Relaxed point defects in Zr8C4O (P-4m2)

Each is one defect in a periodic cell, named by the atoms that it adds and removes. Nearby atoms may have rearranged, and its site needn't be the most stable one. Unless it was free, the lattice is the bulk crystal's, which may come from another functional.

One interstitial Se atom (C20O5SeZr40), relaxed in r2SCAN with the lattice free:
66
Lattice="0 0 9.661 9.2861 -4.662 0 4.6393 9.3165 0" pbc="T T T"
O 2.318 2.32 0.016
O 6.968 6.995 0.016
Zr 9.278 -2.312 0.128
Zr 4.65 2.349 0.126
Zr 9.286 2.327 0.12
Zr 4.636 6.966 0.126
Zr 9.294 6.965 0.128
Zr 4.824 0.002 2.289
Zr 9.232 0.02 2.32
C 9.286 2.327 2.344
Zr 9.34 4.633 2.32
Zr 4.643 4.658 2.32
Zr 13.748 4.651 2.289
C 9.275 -2.294 2.357
Se 2.323 -0.001 2.424
C 4.659 2.356 2.357
C 9.297 6.947 2.357
C 4.627 6.959 2.357
Zr 6.966 -2.332 2.502
Zr 11.592 2.251 2.517
Zr 6.98 2.402 2.517
Zr 2.311 2.564 2.552
Zr 6.975 6.751 2.552
Zr 9.264 -2.293 4.702
Zr 9.286 2.327 4.697
Zr 4.661 2.37 4.703
Zr 4.625 6.945 4.703
Zr 9.308 6.946 4.702
C 6.966 -2.332 4.818
C 6.966 2.326 4.82
C 11.606 2.327 4.82
C 2.32 2.371 4.813
C 6.966 6.944 4.813
Zr 2.323 -0.001 5.04
Zr 6.95 0.004 4.962
Zr 11.585 0.017 4.985
Zr 6.987 4.636 4.985
Zr 11.622 4.649 4.962
Zr 6.966 -2.332 7.12
Zr 2.318 2.333 7.124
Zr 6.955 2.329 7.13
Zr 11.617 2.324 7.13
Zr 6.968 6.982 7.124
C 2.323 -0.001 7.282
Zr 4.646 0.005 7.327
C 6.959 0.001 7.288
Zr 9.282 0.002 7.317
C 11.602 -0.006 7.296
Zr 4.643 4.658 7.324
C 6.97 4.659 7.296
Zr 9.29 4.651 7.317
C 11.613 4.652 7.288
Zr 4.64 9.31 7.327
Zr 2.323 -0.001 9.465
Zr 6.98 0.002 9.495
Zr 11.604 -0.002 9.5
Zr 6.968 4.655 9.5
Zr 11.592 4.651 9.495
O 6.966 -2.332 9.628
C 9.281 0.005 9.648
O 6.966 2.345 9.644
O 11.606 2.308 9.644
C 9.291 4.648 9.648
C 4.679 0 9.65
C 4.643 4.658 9.652
C 13.893 4.653 9.65
